Relaxed crystal structures

TiSbO2 (P-3m1), relaxed in r2SCAN+U+rVV10:
{"group": "P-3m1", "cell": {"a": 3.016, "c": 8.69}, "sites": [["Ti", "1a", 0, 0, 0], ["Sb", "1b", 0, 0, 0.5], ["O", "2d", "1/3", "2/3", 0.1086]]}

TiSbO2 (Cmc21), relaxed in r2SCAN+U+rVV10:
{"group": "Cmc2_1", "cell": {"a": 2.993, "b": 178.433, "c": 4.522}, "sites": [["Sb", "4a", 0, 0.0058, 0.873], ["Sb", "4a", 0, 0.0179, 0.3727], ["Sb", "4a", 0, 0.0295, 0.8729], ["Sb", "4a", 0, 0.0416, 0.3731], ["Sb", "4a", 0, 0.0532, 0.8728], ["Sb", "4a", 0, 0.0651, 0.372], ["Sb", "4a", 0, 0.0772, 0.8748], ["Sb", "4a", 0, 0.0885, 0.37], ["Sb", "4a", 0, 0.1017, 0.883], ["Sb", "4a", 0, 0.1121, 0.3772], ["Ti", "4a", 0, 0.1276, -0.0017], ["Ti", "4a", 0, 0.6403, 0.5077], ["Ti", "4a", 0, 0.1533, 0.0113], ["Ti", "4a", 0, 0.6662, 0.5139], ["Ti", "4a", 0, 0.1791, 0.0149], ["Ti", "4a", 0, 0.692, 0.5156], ["Ti", "4a", 0, 0.2049, 0.0159], ["Ti", "4a", 0, 0.7178, 0.5161], ["Ti", "4a", 0, 0.2307, 0.0162], ["Ti", "4a", 0, 0.7436, 0.5163], ["O", "4a", 0, 0.6224, 0.8629], ["O", "4a", 0, 0.6319, 0.2543], ["O", "4a", 0, 0.1356, 0.7366], ["O", "4a", 0, 0.1451, 0.32], ["O", "4a", 0, 0.6484, 0.8217], ["O", "4a", 0, 0.6582, 0.2227], ["O", "4a", 0, 0.1613, 0.7209], ["O", "4a", 0, 0.1711, 0.3189], ["O", "4a", 0, 0.6741, 0.8187], ["O", "4a", 0, 0.684, 0.2175], ["O", "4a", 0, 0.187, 0.7171], ["O", "4a", 0, 0.1969, 0.3177], ["O", "4a", 0, 0.6999, 0.8176], ["O", "4a", 0, 0.7098, 0.2163], ["O", "4a", 0, 0.2128, 0.7162], ["O", "4a", 0, 0.2227, 0.3173], ["O", "4a", 0, 0.7257, 0.8173], ["O", "4a", 0, 0.7356, 0.2159], ["O", "4a", 0, 0.2386, 0.7159], ["O", "4a", 0, 0.2485, 0.3172]]}

TiSbO2 (Pmc21), relaxed in r2SCAN+U+rVV10:
{"group": "Pmc2_1", "cell": {"a": 2.996, "b": 63.826, "c": 6.396}, "sites": [["Sb", "2b", 0.5, 0.0235, 0.0394], ["Sb", "2b", 0.5, 0.0248, 0.5354], ["Sb", "2b", 0.5, 0.0716, 1.0434], ["Sb", "2b", 0.5, 0.073, 0.5273], ["Sb", "2b", 0.5, 0.1194, 0.0413], ["Sb", "2b", 0.5, 0.1216, 0.522], ["Sb", "2b", 0.5, 0.1677, 1.0353], ["Sb", "2b", 0.5, 0.1713, 0.5086], ["Sb", "2b", 0.5, 0.2138, 0.0131], ["Sb", "2b", 0.5, 0.2188, 0.484], ["Ti", "2a", 0, 0.2695, -0.0067], ["Ti", "2b", 0.5, 0.2738, 0.4935], ["Ti", "2a", 0, 0.324, 0.4932], ["Ti", "2b", 0.5, 0.3207, -0.0068], ["Ti", "2a", 0, 0.372, -0.0068], ["Ti", "2b", 0.5, 0.3747, 0.4932], ["Ti", "2a", 0, 0.425, 0.4932], ["Ti", "2b", 0.5, 0.4228, -0.0068], ["Ti", "2a", 0, 0.4737, -0.0068], ["Ti", "2b", 0.5, 0.4758, 0.4932], ["O", "2b", 0.5, 0.2517, -0.006], ["O", "2b", 0.5, 0.2912, -0.0071], ["O", "2a", 0, 0.2696, 0.3027], ["O", "2a", 0, 0.2696, 0.6838], ["O", "2b", 0.5, 0.3023, 0.4933], ["O", "2b", 0.5, 0.3423, 0.4931], ["O", "2a", 0, 0.3221, 0.1905], ["O", "2a", 0, 0.3221, 0.7959], ["O", "2b", 0.5, 0.353, -0.0067], ["O", "2b", 0.5, 0.3927, -0.0068], ["O", "2a", 0, 0.3731, 0.2985], ["O", "2a", 0, 0.3731, 0.688], ["O", "2b", 0.5, 0.4043, 0.4932], ["O", "2b", 0.5, 0.444, 0.4932], ["O", "2a", 0, 0.4238, 0.1891], ["O", "2a", 0, 0.4238, 0.7974], ["O", "2b", 0.5, 0.4545, -0.0068], ["O", "2b", 0.5, 0.4942, -0.0068], ["O", "2a", 0, 0.4747, 0.2979], ["O", "2a", 0, 0.4747, 0.6886]]}

TiSbO2 (C2221), relaxed in r2SCAN+U+rVV10:
{"group": "C222_1", "cell": {"a": 4.481, "b": 122.248, "c": 4.623}, "sites": [["Ti", "4b", 0, 0.1362, 0.25], ["Ti", "4b", 0, 0.1598, 0.25], ["Ti", "4b", 0, 0.1837, 0.25], ["Ti", "4b", 0, 0.2078, 0.25], ["Ti", "4b", 0, 0.2321, 0.25], ["Ti", "4b", 0, 0.2564, 0.25], ["Ti", "4b", 0, 0.2808, 0.25], ["Ti", "4b", 0, 0.3054, 0.25], ["Ti", "4b", 0, 0.3303, 0.25], ["Ti", "4b", 0, 0.3557, 0.25], ["Sb", "8c", 0.249, 0.3863, 0.0547], ["Sb", "8c", 0.25, 0.0627, 0.5482], ["Sb", "8c", 0.2496, 0.4097, 0.9554], ["Sb", "8c", 0.2497, 0.4615, 0.9558], ["Sb", "8c", 0.2499, 0.4876, 0.0465], ["O", "8c", 0.204, 0.1709, 0.439], ["O", "8c", 0.2038, 0.1953, 0.4383], ["O", "8c", 0.2037, 0.2196, 0.4381], ["O", "8c", 0.2037, 0.244, 0.4381], ["O", "8c", 0.2037, 0.2683, 0.4382], ["O", "8c", 0.2037, 0.2927, 0.4385], ["O", "8c", 0.2038, 0.3171, 0.4391], ["O", "8c", 0.2041, 0.3417, 0.4408], ["O", "8c", 0.2057, 0.1466, 0.4422], ["O", "8c", 0.2148, 0.3661, 0.4555]]}

TiSbO2 (Pm), relaxed in r2SCAN+U+rVV10:
{"group": "Pm", "cell": {"a": 4.651, "b": 3.057, "c": 17.994, "beta": 91.79}, "sites": [["Ti", "1a", 0, 0, 0], ["Ti", "1b", 0.5063, 0.5, 0.1213], ["Ti", "1a", 0.0129, 0, 0.2488], ["Ti", "1b", 0.5199, 0.5, 0.3737], ["O", "1b", 0.218, 0.5, 0.0241], ["O", "1a", 0.7031, 0, 0.0604], ["O", "1a", 0.3023, 0, 0.1519], ["O", "1b", 0.8056, 0.5, 0.1875], ["O", "1b", 0.2286, 0.5, 0.2784], ["O", "1a", 0.7376, 0, 0.3158], ["O", "1a", 0.3177, 0, 0.4021], ["O", "1b", 0.7735, 0.5, 0.4523], ["Sb", "1b", 0.0748, 0.5, 0.5288], ["Sb", "1b", 0.6691, 0.5, 0.6483], ["Sb", "1b", 0.0988, 0.5, 0.7658], ["Sb", "1b", 0.7027, 0.5, 0.8836]]}

TiSbO2 (C2/c), relaxed in r2SCAN+U+rVV10:
{"group": "C2/c", "cell": {"a": 4.461, "b": 119.377, "c": 4.859, "beta": 90.84}, "sites": [["Ti", "4e", 0, 0.008, 0.25], ["Ti", "4e", 0, 0.4848, 0.25], ["Ti", "4e", 0, 0.5314, 0.25], ["Ti", "4e", 0, 0.9613, 0.25], ["Ti", "4e", 0, 0.0547, 0.25], ["Ti", "4e", 0, 0.4382, 0.25], ["Ti", "4e", 0, 0.5784, 0.25], ["Ti", "4e", 0, 0.915, 0.25], ["Ti", "4e", 0, 0.1024, 0.25], ["Ti", "4e", 0, 0.393, 0.25], ["O", "8f", 0.2315, 0.0054, 0.92], ["O", "8f", 0.2686, 0.018, 0.4174], ["O", "8f", 0.7313, 0.0287, 0.5825], ["O", "8f", 0.2317, 0.0412, 0.4201], ["O", "8f", 0.2315, 0.0521, 0.9202], ["O", "8f", 0.2683, 0.0647, 0.418], ["O", "8f", 0.7313, 0.0753, 0.5815], ["O", "8f", 0.2333, 0.0881, 0.4239], ["O", "8f", 0.2342, 0.0985, 0.931], ["O", "8f", 0.2492, 0.1116, 0.4572], ["Sb", "8f", 0.252, 0.134, 0.9438], ["Sb", "8f", 0.2474, 0.1579, 0.0525], ["Sb", "8f", 0.2537, 0.1857, 0.9437], ["Sb", "8f", 0.2465, 0.2105, 0.0535], ["Sb", "8f", 0.2536, 0.2374, 0.9451]]}

TiSbO2 (Cmc21), relaxed in r2SCAN+U:
{"group": "Cmc2_1", "cell": {"a": 2.999, "b": 179.637, "c": 4.543}, "sites": [["Sb", "4a", 0, 0.0058, 0.8671], ["Sb", "4a", 0, 0.0179, 0.3687], ["Sb", "4a", 0, 0.0295, 0.8662], ["Sb", "4a", 0, 0.0416, 0.3698], ["Sb", "4a", 0, 0.0533, 0.8677], ["Sb", "4a", 0, 0.0652, 0.3669], ["Sb", "4a", 0, 0.0773, 0.873], ["Sb", "4a", 0, 0.0885, 0.3652], ["Sb", "4a", 0, 0.102, 0.887], ["Sb", "4a", 0, 0.1123, 0.3798], ["Ti", "4a", 0, 0.1284, 0.0023], ["Ti", "4a", 0, 0.6409, 0.5119], ["Ti", "4a", 0, 0.1539, 0.0159], ["Ti", "4a", 0, 0.6667, 0.5185], ["Ti", "4a", 0, 0.1795, 0.0198], ["Ti", "4a", 0, 0.6923, 0.5206], ["Ti", "4a", 0, 0.2051, 0.021], ["Ti", "4a", 0, 0.718, 0.5213], ["Ti", "4a", 0, 0.2308, 0.0214], ["Ti", "4a", 0, 0.7436, 0.5215], ["O", "4a", 0, 0.6231, 0.8728], ["O", "4a", 0, 0.6327, 0.2581], ["O", "4a", 0, 0.1362, 0.7401], ["O", "4a", 0, 0.1458, 0.3282], ["O", "4a", 0, 0.649, 0.8301], ["O", "4a", 0, 0.6588, 0.227], ["O", "4a", 0, 0.1618, 0.725], ["O", "4a", 0, 0.1716, 0.3266], ["O", "4a", 0, 0.6746, 0.8263], ["O", "4a", 0, 0.6844, 0.2216], ["O", "4a", 0, 0.1874, 0.7212], ["O", "4a", 0, 0.1973, 0.325], ["O", "4a", 0, 0.7002, 0.8248], ["O", "4a", 0, 0.7101, 0.2202], ["O", "4a", 0, 0.213, 0.7201], ["O", "4a", 0, 0.2229, 0.3244], ["O", "4a", 0, 0.7258, 0.8243], ["O", "4a", 0, 0.7357, 0.2198], ["O", "4a", 0, 0.2387, 0.7198], ["O", "4a", 0, 0.2485, 0.3242]]}

TiSbO2 (C2/c), relaxed in r2SCAN+U:
{"group": "C2/c", "cell": {"a": 4.478, "b": 120.628, "c": 4.877, "beta": 90.9}, "sites": [["Ti", "4e", 0, 0.0079, 0.25], ["Ti", "4e", 0, 0.4849, 0.25], ["Ti", "4e", 0, 0.5311, 0.25], ["Ti", "4e", 0, 0.9617, 0.25], ["Ti", "4e", 0, 0.0542, 0.25], ["Ti", "4e", 0, 0.4388, 0.25], ["Ti", "4e", 0, 0.5776, 0.25], ["Ti", "4e", 0, 0.9158, 0.25], ["Ti", "4e", 0, 0.1015, 0.25], ["Ti", "4e", 0, 0.3941, 0.25], ["O", "8f", 0.2308, 0.0054, 0.92], ["O", "8f", 0.2694, 0.0177, 0.4174], ["O", "8f", 0.7305, 0.0285, 0.5826], ["O", "8f", 0.2309, 0.0408, 0.4201], ["O", "8f", 0.2308, 0.0516, 0.9202], ["O", "8f", 0.269, 0.064, 0.418], ["O", "8f", 0.7306, 0.0746, 0.5815], ["O", "8f", 0.2332, 0.0872, 0.4244], ["O", "8f", 0.2332, 0.0975, 0.9319], ["O", "8f", 0.2501, 0.1105, 0.4588], ["Sb", "8f", 0.2526, 0.134, 0.9427], ["Sb", "8f", 0.2471, 0.1576, 0.0542], ["Sb", "8f", 0.2538, 0.186, 0.9426], ["Sb", "8f", 0.2464, 0.2103, 0.0551], ["Sb", "8f", 0.2537, 0.2377, 0.9438]]}

TiSbO2 (Cmc21), relaxed in r2SCAN+U+rVV10:
{"group": "Cmc2_1", "cell": {"a": 2.987, "b": 108.06, "c": 4.527}, "sites": [["Ti", "4a", 0, 0.133, 0], ["Ti", "4a", 0, 0.1755, 0.0128], ["Ti", "4a", 0, 0.2181, 0.0163], ["Ti", "4a", 0, 0.2607, 0.0168], ["Ti", "4a", 0, 0.3033, 0.0154], ["Ti", "4a", 0, 0.3461, 0.0094], ["Sb", "4a", 0, 0.0094, 0.8764], ["Sb", "4a", 0, 0.0298, 0.3731], ["Sb", "4a", 0, 0.0494, 0.8784], ["Sb", "4a", 0, 0.0684, 0.3713], ["Sb", "4a", 0, 0.0901, 0.886], ["Sb", "4a", 0, 0.1074, 0.3797], ["O", "4a", 0, 0.1462, 0.7382], ["O", "4a", 0, 0.162, 0.3215], ["O", "4a", 0, 0.1886, 0.7225], ["O", "4a", 0, 0.2049, 0.3207], ["O", "4a", 0, 0.2312, 0.719], ["O", "4a", 0, 0.2475, 0.3198], ["O", "4a", 0, 0.2738, 0.7193], ["O", "4a", 0, 0.2901, 0.3205], ["O", "4a", 0, 0.3165, 0.7242], ["O", "4a", 0, 0.3326, 0.3232], ["O", "4a", 0, 0.3598, 0.7558], ["O", "4a", 0, 0.3756, 0.3645]]}

TiSbO2 (C2/c), no spin, relaxed in r2SCAN+U+rVV10:
{"group": "C2/c", "cell": {"a": 4.476, "b": 117.196, "c": 4.879, "beta": 90.62}, "sites": [["Ti", "4e", 0, 0.0081, 0.25], ["Ti", "4e", 0, 0.4845, 0.25], ["Ti", "4e", 0, 0.5319, 0.25], ["Ti", "4e", 0, 0.9608, 0.25], ["Ti", "4e", 0, 0.0555, 0.25], ["Ti", "4e", 0, 0.4372, 0.25], ["Ti", "4e", 0, 0.5794, 0.25], ["Ti", "4e", 0, 0.9137, 0.25], ["Ti", "4e", 0, 0.1037, 0.25], ["Ti", "4e", 0, 0.3909, 0.25], ["O", "8f", 0.2308, 0.0055, 0.9198], ["O", "8f", 0.2693, 0.0182, 0.4179], ["O", "8f", 0.7306, 0.0292, 0.582], ["O", "8f", 0.2309, 0.0418, 0.4199], ["O", "8f", 0.2308, 0.0529, 0.92], ["O", "8f", 0.2692, 0.0656, 0.4183], ["O", "8f", 0.7307, 0.0765, 0.5816], ["O", "8f", 0.2312, 0.0893, 0.4223], ["O", "8f", 0.236, 0.1001, 0.9273], ["O", "8f", 0.249, 0.1132, 0.4515], ["Sb", "8f", 0.2491, 0.1342, 0.0604], ["Sb", "8f", 0.2517, 0.158, 0.9429], ["Sb", "8f", 0.2521, 0.1862, 0.4435], ["Sb", "8f", 0.248, 0.21, 0.5566], ["Sb", "8f", 0.248, 0.2381, 0.0566]]}
